Relaxed structures from a DFT study of Ga on Ge's site at the Lomer edge dislocation in Ge (Fd-3m)

They can include metastable forms and reference structures, such as a clean host or a free molecule. Learned potentials proposed many of the starting structures, and made any amorphous part.

The defect in the dipole's cell (GaGe559), relaxed in r2SCAN:
560
Lattice="19.962 -20.1924 -2.0262 19.9653 20.1924 1.9898 0 0 16.0607" pbc="T T T"
Ge 20.048 -18.036 -0.019
Ge 22.152 -16.591 -0.022
Ge 18.173 -16.546 -0.018
Ge 20.495 -12.269 -0.021
Ge 24.502 -12.272 -0.023
Ge 16.593 -12.209 -0.016
Ge 12.66 -12.084 -0.014
Ge 10.645 -10.764 -0.01
Ge 14.667 -10.764 -0.015
Ge 18.565 -10.791 -0.018
Ge 22.502 -10.817 -0.024
Ge 26.566 -10.847 -0.025
Ge 8.642 -6.775 -0.007
Ge 12.639 -6.774 -0.012
Ge 16.52 -6.608 -0.016
Ge 20.399 -6.487 -0.022
Ge 24.435 -6.446 -0.028
Ge 28.568 -6.302 -0.039
Ge 32.651 -6.303 -0.042
Ge 10.64 -5.479 -0.009
Ge 6.776 -5.268 -0.007
Ge 14.508 -5.267 -0.012
Ge 18.359 -5.055 -0.019
Ge 22.342 -5.029 -0.023
Ge 26.409 -4.95 -0.032
Ge 34.809 -4.953 -0.038
Ge 30.609 -4.748 -0.041
Ge 9.394 -1.314 -0.009
Ge 11.887 -1.314 -0.008
Ge 5.634 -0.824 -0.004
Ge 15.647 -0.822 -0.016
Ge 1.603 -0.746 -0.002
Ge 19.683 -0.745 -0.019
Ge 23.729 -0.691 -0.025
Ge 37.491 -0.692 -0.038
Ge 27.825 -0.548 -0.029
Ge 33.398 -0.548 -0.036
Ge 19.681 -19.443 1.989
Ge 22.336 -15.158 1.987
Ge 18.361 -15.129 1.989
Ge 20.398 -13.696 1.987
Ge 24.424 -13.738 1.984
Ge 16.522 -13.579 1.992
Ge 10.642 -9.427 1.997
Ge 14.665 -9.423 1.992
Ge 18.566 -9.396 1.99
Ge 22.506 -9.364 1.984
Ge 26.576 -9.339 1.98
Ge 30.608 -9.329 1.977
Ge 8.627 -8.106 2.001
Ge 12.658 -8.105 1.996
Ge 16.593 -7.979 1.992
Ge 20.495 -7.915 1.986
Ge 24.506 -7.913 1.981
Ge 28.585 -7.816 1.974
Ge 10.64 -4.177 1.998
Ge 6.864 -3.907 2.001
Ge 14.417 -3.906 1.995
Ge 18.17 -3.638 1.988
Ge 22.158 -3.595 1.984
Ge 26.276 -3.491 1.978
Ge 34.946 -3.493 1.973
Ge 30.612 -3.243 1.98
Ge 8.867 -2.603 1.998
Ge 12.414 -2.603 2
Ge 5.187 -2.221 2.004
Ge 16.095 -2.219 1.993
Ge 20.051 -2.152 1.989
Ge 24.077 -2.107 1.985
Ge 37.142 -2.108 1.97
Ge 28.245 -1.963 1.98
Ge 32.977 -1.963 1.973
Ge 8.273 1.971 2.002
Ge 13.01 1.97 1.995
Ge 4.106 2.112 2.005
Ge 17.18 2.111 1.992
Ge 21.204 2.155 1.988
Ge 25.155 2.223 1.986
Ge 36.067 2.225 1.974
Ge 28.84 2.606 1.977
Ge 32.384 2.605 1.978
Ge 10.64 3.242 1.998
Ge 6.302 3.497 2.001
Ge 14.982 3.495 1.996
Ge 19.098 3.599 1.993
Ge 23.083 3.643 1.991
Ge 26.836 3.908 1.982
Ge 34.387 3.909 1.977
Ge 30.612 4.18 1.98
Ge 8.622 7.832 1.999
Ge 12.667 7.831 1.997
Ge 16.75 7.917 1.996
Ge 20.758 7.92 1.99
Ge 24.66 7.981 1.985
Ge 28.593 8.107 1.981
Ge 10.644 9.345 1.992
Ge 14.684 9.343 1.996
Ge 18.749 9.371 1.992
Ge 22.687 9.399 1.987
Ge 26.588 9.426 1.985
Ge 24.729 13.582 1.985
Ge 16.821 13.743 1.991
Ge 20.853 13.702 1.99
Ge 22.892 15.134 1.988
Ge 18.912 15.161 1.989
Ge 20.048 -18.037 3.997
Ge 22.151 -16.592 3.993
Ge 18.173 -16.547 3.995
Ge 20.496 -12.269 3.995
Ge 24.505 -12.269 3.991
Ge 16.593 -12.208 3.999
Ge 12.66 -12.084 4.002
Ge 10.645 -10.764 4.006
Ge 14.667 -10.764 4
Ge 18.566 -10.79 3.998
Ge 22.503 -10.817 3.992
Ge 26.571 -10.842 3.989
Ge 8.641 -6.775 4.008
Ge 12.64 -6.773 4.003
Ge 16.52 -6.608 3.999
Ge 20.399 -6.487 3.993
Ge 24.434 -6.447 3.99
Ge 28.563 -6.304 3.988
Ge 32.657 -6.306 3.985
Ge 10.64 -5.479 4.006
Ge 6.775 -5.269 4.008
Ge 14.508 -5.267 4.003
Ge 18.359 -5.055 3.997
Ge 22.341 -5.029 3.993
Ge 34.812 -4.952 3.983
Ge 26.405 -4.95 3.99
Ge 30.61 -4.767 3.987
Ge 9.394 -1.314 4.006
Ge 11.887 -1.315 4.007
Ge 5.633 -0.824 4.012
Ge 15.647 -0.823 3.999
Ge 1.602 -0.747 4.013
Ge 19.684 -0.745 3.996
Ge 23.729 -0.691 3.993
Ge 37.491 -0.692 3.979
Ge 27.833 -0.552 3.99
Ge 33.39 -0.553 3.983
Ge 7.862 0.554 4.009
Ge 13.419 0.554 4.003
Ge 3.758 0.694 4.013
Ge 17.526 0.693 4
Ge 21.573 0.748 3.996
Ge 25.607 0.827 3.993
Ge 35.617 0.828 3.98
Ge 29.365 1.318 3.985
Ge 31.859 1.317 3.987
Ge 10.643 4.778 4.006
Ge 6.437 4.959 4.009
Ge 14.85 4.957 4.003
Ge 18.915 5.032 4
Ge 22.892 5.06 3.996
Ge 26.745 5.269 3.989
Ge 34.476 5.27 3.984
Ge 30.612 5.482 3.986
Ge 8.593 6.312 4.006
Ge 12.693 6.311 4.004
Ge 16.824 6.451 4.004
Ge 20.855 6.493 3.999
Ge 24.733 6.611 3.993
Ge 28.613 6.776 3.99
Ge 32.611 6.778 3.984
Ge 18.747 10.823 4
Ge 22.686 10.794 3.995
Ge 26.585 10.766 3.992
Ge 14.679 10.851 4.002
Ge 24.659 12.211 3.993
Ge 16.747 12.276 4
Ge 20.757 12.274 3.997
Ge 12.668 12.375 3.997
Ge 19.096 16.594 3.998
Ge 23.078 16.551 3.996
Ge 21.201 18.038 3.995
Ge 19.68 -19.445 6.005
Ge 22.336 -15.158 6.001
Ge 18.359 -15.132 6.004
Ge 20.397 -13.697 6.002
Ge 24.424 -13.738 5.997
Ge 16.522 -13.58 6.007
Ge 10.642 -9.427 6.013
Ge 14.665 -9.423 6.007
Ge 18.566 -9.396 6.005
Ge 22.506 -9.364 6
Ge 26.575 -9.339 5.999
Ge 30.608 -9.33 5.997
Ge 8.627 -8.106 6.016
Ge 12.658 -8.105 6.011
Ge 16.593 -7.979 6.008
Ge 20.495 -7.915 6.002
Ge 24.506 -7.913 6
Ge 28.585 -7.817 6.002
Ge 10.64 -4.177 6.014
Ge 6.864 -3.907 6.016
Ge 14.417 -3.906 6.011
Ge 18.17 -3.638 6.003
Ge 22.158 -3.595 6.001
Ge 26.276 -3.491 6
Ge 34.946 -3.493 5.994
Ge 30.612 -3.244 5.995
Ge 8.867 -2.603 6.013
Ge 12.414 -2.603 6.015
Ge 5.187 -2.221 6.019
Ge 16.095 -2.219 6.008
Ge 20.051 -2.152 6.005
Ge 24.077 -2.107 6.002
Ge 37.142 -2.108 5.988
Ge 28.245 -1.963 6
Ge 32.977 -1.963 5.993
Ge 8.273 1.97 6.017
Ge 13.01 1.97 6.011
Ge 4.106 2.112 6.02
Ge 17.18 2.111 6.007
Ge 21.204 2.154 6.003
Ge 25.155 2.223 5.999
Ge 36.067 2.225 5.987
Ge 28.84 2.606 5.994
Ge 32.384 2.605 5.995
Ge 10.64 3.241 6.013
Ge 6.302 3.496 6.016
Ge 14.981 3.494 6.011
Ge 19.099 3.597 6.008
Ge 23.083 3.643 6.004
Ge 26.837 3.908 5.997
Ge 34.387 3.909 5.992
Ge 30.613 4.18 5.994
Ge 8.622 7.832 6.014
Ge 12.668 7.83 6.012
Ge 16.747 7.92 6.01
Ge 20.757 7.92 6.006
Ge 24.659 7.981 6
Ge 28.593 8.107 5.997
Ge 10.644 9.343 6.013
Ge 14.679 9.349 6.011
Ge 18.748 9.371 6.009
Ge 22.686 9.399 6.002
Ge 26.587 9.426 6
Ge 24.729 13.582 6
Ge 16.822 13.742 6.009
Ge 20.853 13.701 6.006
Ge 22.892 15.134 6.003
Ge 18.913 15.161 6.006
Ge 20.048 -18.036 8.012
Ge 22.152 -16.591 8.008
Ge 18.17 -16.549 8.011
Ge 20.494 -12.27 8.01
Ge 24.502 -12.272 8.004
Ge 16.593 -12.209 8.014
Ge 12.66 -12.085 8.017
Ge 10.645 -10.764 8.021
Ge 14.667 -10.764 8.015
Ge 18.565 -10.791 8.013
Ge 22.502 -10.818 8.007
Ge 26.567 -10.847 8.005
Ge 8.642 -6.775 8.023
Ge 12.639 -6.773 8.018
Ge 16.52 -6.608 8.015
Ge 20.399 -6.487 8.009
Ge 24.435 -6.446 8.008
Ge 28.568 -6.301 8.014
Ge 32.652 -6.303 8.011
Ge 10.64 -5.479 8.022
Ge 6.775 -5.268 8.024
Ge 14.508 -5.267 8.019
Ge 18.359 -5.055 8.012
Ge 22.342 -5.029 8.01
Ge 34.809 -4.952 8.005
Ge 26.408 -4.95 8.011
Ge 30.61 -4.748 8.015
Ge 9.394 -1.314 8.021
Ge 11.887 -1.314 8.022
Ge 5.633 -0.824 8.027
Ge 15.647 -0.822 8.015
Ge 1.603 -0.746 8.029
Ge 19.683 -0.745 8.012
Ge 23.729 -0.691 8.011
Ge 37.491 -0.692 7.997
Ge 27.825 -0.548 8.008
Ge 33.399 -0.548 8.001
Ge 7.862 0.554 8.024
Ge 13.419 0.554 8.018
Ge 3.758 0.693 8.028
Ge 17.526 0.693 8.015
Ge 21.573 0.747 8.012
Ge 25.606 0.829 8.005
Ge 35.619 0.83 7.992
Ge 29.366 1.315 8.001
Ge 31.859 1.315 8.002
Ge 10.643 4.778 8.021
Ge 6.437 4.959 8.024
Ge 14.85 4.957 8.018
Ge 18.915 5.032 8.014
Ge 22.894 5.057 8.012
Ge 26.745 5.268 8.005
Ge 34.477 5.27 8
Ge 30.612 5.481 8.002
Ge 8.592 6.312 8.023
Ge 12.693 6.311 8.02
Ge 16.825 6.451 8.016
Ge 20.856 6.491 8.014
Ge 24.733 6.61 8.008
Ge 28.613 6.775 8.005
Ge 32.611 6.777 7.999
Ge 18.747 10.824 8.016
Ge 22.686 10.794 8.01
Ge 26.585 10.766 8.008
Ge 14.679 10.851 8.02
Ge 24.659 12.211 8.008
Ge 16.747 12.276 8.018
Ge 20.757 12.274 8.013
Ge 12.669 12.374 8.025
Ge 19.096 16.594 8.015
Ge 23.078 16.551 8.012
Ge 21.201 18.038 8.011
Ge 19.679 -19.444 10.019
Ge 22.337 -15.158 10.016
Ge 18.359 -15.132 10.019
Ge 20.397 -13.697 10.017
Ge 24.425 -13.737 10.013
Ge 16.522 -13.58 10.022
Ge 10.642 -9.427 10.027
Ge 14.664 -9.424 10.022
Ge 18.565 -9.396 10.02
Ge 22.505 -9.364 10.014
Ge 26.575 -9.343 10.008
Ge 30.608 -9.32 10.013
Ge 8.627 -8.106 10.031
Ge 12.658 -8.105 10.026
Ge 16.592 -7.979 10.023
Ge 20.493 -7.915 10.018
Ge 24.505 -7.915 10.015
Ge 28.572 -7.818 10.03
Ge 10.64 -4.177 10.029
Ge 6.864 -3.906 10.031
Ge 14.417 -3.906 10.026
Ge 18.17 -3.637 10.018
Ge 22.159 -3.594 10.016
Ge 26.285 -3.489 10.021
Ge 34.936 -3.491 10.015
Ge 30.613 -3.24 10.037
Ge 8.867 -2.603 10.028
Ge 12.414 -2.603 10.03
Ge 5.187 -2.221 10.034
Ge 16.096 -2.219 10.023
Ge 20.052 -2.153 10.02
Ge 24.082 -2.11 10.017
Ge 37.137 -2.112 10.003
Ge 28.265 -1.966 10.001
Ge 32.957 -1.967 9.994
Ge 8.273 1.971 10.032
Ge 13.01 1.97 10.026
Ge 4.105 2.112 10.035
Ge 17.18 2.111 10.022
Ge 21.204 2.154 10.019
Ge 25.158 2.219 10.016
Ge 36.064 2.221 10.005
Ge 28.84 2.604 10.009
Ge 32.384 2.603 10.01
Ge 10.64 3.242 10.029
Ge 6.302 3.497 10.031
Ge 14.982 3.494 10.026
Ge 19.099 3.598 10.023
Ge 23.086 3.64 10.02
Ge 26.837 3.906 10.012
Ge 34.387 3.907 10.007
Ge 30.612 4.179 10.009
Ge 8.622 7.832 10.03
Ge 12.668 7.831 10.028
Ge 16.75 7.917 10.023
Ge 20.758 7.919 10.021
Ge 24.66 7.981 10.015
Ge 28.593 8.106 10.012
Ge 10.644 9.345 10.034
Ge 14.684 9.343 10.026
Ge 18.749 9.37 10.024
Ge 22.687 9.399 10.018
Ge 26.588 9.425 10.015
Ge 24.729 13.582 10.016
Ge 16.821 13.743 10.027
Ge 20.853 13.702 10.021
Ge 22.892 15.134 10.019
Ge 18.912 15.161 10.022
Ge 20.048 -18.036 12.026
Ge 22.152 -16.591 12.023
Ge 18.17 -16.549 12.026
Ge 20.495 -12.269 12.025
Ge 24.504 -12.27 12.021
Ge 16.593 -12.209 12.029
Ge 12.66 -12.085 12.032
Ge 10.645 -10.764 12.036
Ge 14.667 -10.764 12.03
Ge 18.565 -10.791 12.028
Ge 22.503 -10.817 12.022
Ge 26.569 -10.843 12.02
Ge 8.643 -6.775 12.038
Ge 12.639 -6.774 12.033
Ge 16.517 -6.608 12.03
Ge 20.393 -6.486 12.024
Ge 24.425 -6.441 12.02
Ge 28.58 -6.286 12.018
Ge 32.64 -6.287 12.015
Ge 10.641 -5.479 12.037
Ge 6.778 -5.268 12.039
Ge 14.506 -5.267 12.034
Ge 18.355 -5.055 12.027
Ge 22.334 -5.031 12.024
Ge 26.408 -4.971 12.02
Ge 34.81 -4.973 12.013
Ga 30.609 -4.77 12.018
Ge 9.394 -1.314 12.036
Ge 11.887 -1.314 12.037
Ge 5.633 -0.823 12.042
Ge 15.647 -0.822 12.03
Ge 1.602 -0.746 12.044
Ge 19.685 -0.745 12.027
Ge 23.732 -0.692 12.023
Ge 37.488 -0.692 12.01
Ge 27.839 -0.563 12.02
Ge 33.384 -0.563 12.013
Ge 7.862 0.554 12.04
Ge 13.419 0.554 12.033
Ge 3.758 0.694 12.043
Ge 17.527 0.693 12.03
Ge 21.575 0.747 12.027
Ge 25.615 0.821 12.024
Ge 35.609 0.822 12.011
Ge 29.365 1.313 12.016
Ge 31.859 1.312 12.017
Ge 10.643 4.778 12.036
Ge 6.437 4.96 12.039
Ge 14.85 4.957 12.033
Ge 18.914 5.032 12.03
Ge 22.894 5.057 12.026
Ge 26.745 5.268 12.019
Ge 34.476 5.269 12.014
Ge 30.612 5.48 12.017
Ge 8.592 6.313 12.038
Ge 12.693 6.311 12.035
Ge 16.824 6.452 12.033
Ge 20.856 6.491 12.029
Ge 24.733 6.61 12.023
Ge 28.613 6.775 12.02
Ge 32.611 6.776 12.015
Ge 14.68 10.847 12.029
Ge 18.748 10.824 12.031
Ge 22.687 10.794 12.025
Ge 26.586 10.766 12.022
Ge 24.66 12.211 12.023
Ge 16.748 12.275 12.034
Ge 20.758 12.273 12.028
Ge 19.095 16.596 12.03
Ge 23.078 16.552 12.027
Ge 21.2 18.038 12.026
Ge 12.681 12.372 12.053
Ge 19.681 -19.444 14.034
Ge 22.337 -15.157 14.032
Ge 18.359 -15.131 14.034
Ge 20.397 -13.697 14.032
Ge 24.425 -13.737 14.028
Ge 16.522 -13.58 14.037
Ge 10.642 -9.427 14.043
Ge 14.664 -9.424 14.038
Ge 18.565 -9.396 14.035
Ge 22.505 -9.364 14.029
Ge 26.574 -9.344 14.032
Ge 30.608 -9.32 14.022
Ge 8.627 -8.106 14.046
Ge 12.658 -8.105 14.041
Ge 16.592 -7.979 14.038
Ge 20.493 -7.915 14.032
Ge 24.505 -7.914 14.026
Ge 28.571 -7.819 14.006
Ge 10.64 -4.177 14.044
Ge 6.864 -3.906 14.046
Ge 14.417 -3.906 14.041
Ge 18.17 -3.637 14.033
Ge 22.159 -3.594 14.029
Ge 26.285 -3.489 14.018
Ge 34.936 -3.492 14.013
Ge 30.612 -3.24 13.999
Ge 8.867 -2.602 14.044
Ge 12.414 -2.603 14.045
Ge 5.187 -2.221 14.05
Ge 16.095 -2.219 14.038
Ge 20.052 -2.153 14.035
Ge 24.082 -2.11 14.031
Ge 37.136 -2.112 14.016
Ge 28.264 -1.966 14.038
Ge 32.958 -1.967 14.032
Ge 8.273 1.971 14.047
Ge 13.01 1.97 14.041
Ge 17.18 2.111 14.037
Ge 21.205 2.154 14.033
Ge 25.158 2.219 14.029
Ge 36.064 2.221 14.017
Ge 28.84 2.604 14.022
Ge 32.384 2.603 14.024
Ge 10.64 3.242 14.044
Ge 6.302 3.497 14.046
Ge 14.982 3.495 14.041
Ge 19.099 3.598 14.038
Ge 23.086 3.64 14.035
Ge 26.837 3.907 14.028
Ge 34.387 3.907 14.022
Ge 30.613 4.179 14.024
Ge 8.622 7.833 14.045
Ge 12.668 7.832 14.042
Ge 16.747 7.92 14.04
Ge 20.758 7.919 14.036
Ge 24.66 7.981 14.03
Ge 28.593 8.106 14.027
Ge 10.644 9.345 14.044
Ge 14.681 9.348 14.041
Ge 18.748 9.371 14.039
Ge 22.687 9.399 14.033
Ge 26.588 9.426 14.031
Ge 24.732 13.582 14.031
Ge 16.831 13.748 14.04
Ge 20.859 13.702 14.036
Ge 22.896 15.134 14.034
Ge 18.921 15.159 14.036
Ge 4.106 2.112 14.051
Ge 13.419 0.554 16.049
Ge 17.526 0.693 16.045
Ge 21.572 0.748 16.042
Ge 25.606 0.828 16.042
Ge 35.619 0.829 16.029
Ge 29.365 1.316 16.031
Ge 31.859 1.315 16.032
Ge 14.85 4.958 16.049
Ge 18.914 5.032 16.045
Ge 22.894 5.057 16.041
Ge 26.744 5.269 16.034
Ge 34.477 5.27 16.029
Ge 30.612 5.481 16.031
Ge 12.693 6.311 16.049
Ge 16.824 6.452 16.048
Ge 20.856 6.491 16.044
Ge 24.733 6.61 16.038
Ge 28.613 6.775 16.035
Ge 32.611 6.777 16.03
Ge 18.748 10.824 16.046
Ge 22.687 10.794 16.04
Ge 26.586 10.766 16.038
Ge 24.66 12.211 16.038
Ge 16.747 12.275 16.044
Ge 20.758 12.273 16.042
Ge 12.681 12.372 16.03
Ge 19.095 16.596 16.043
Ge 23.078 16.552 16.042
Ge 21.2 18.038 16.041
Ge 7.862 0.554 16.055
Ge 3.759 0.694 16.058
Ge 10.643 4.778 16.051
Ge 6.437 4.959 16.054
Ge 8.592 6.313 16.052
Ge 14.68 10.847 16.054
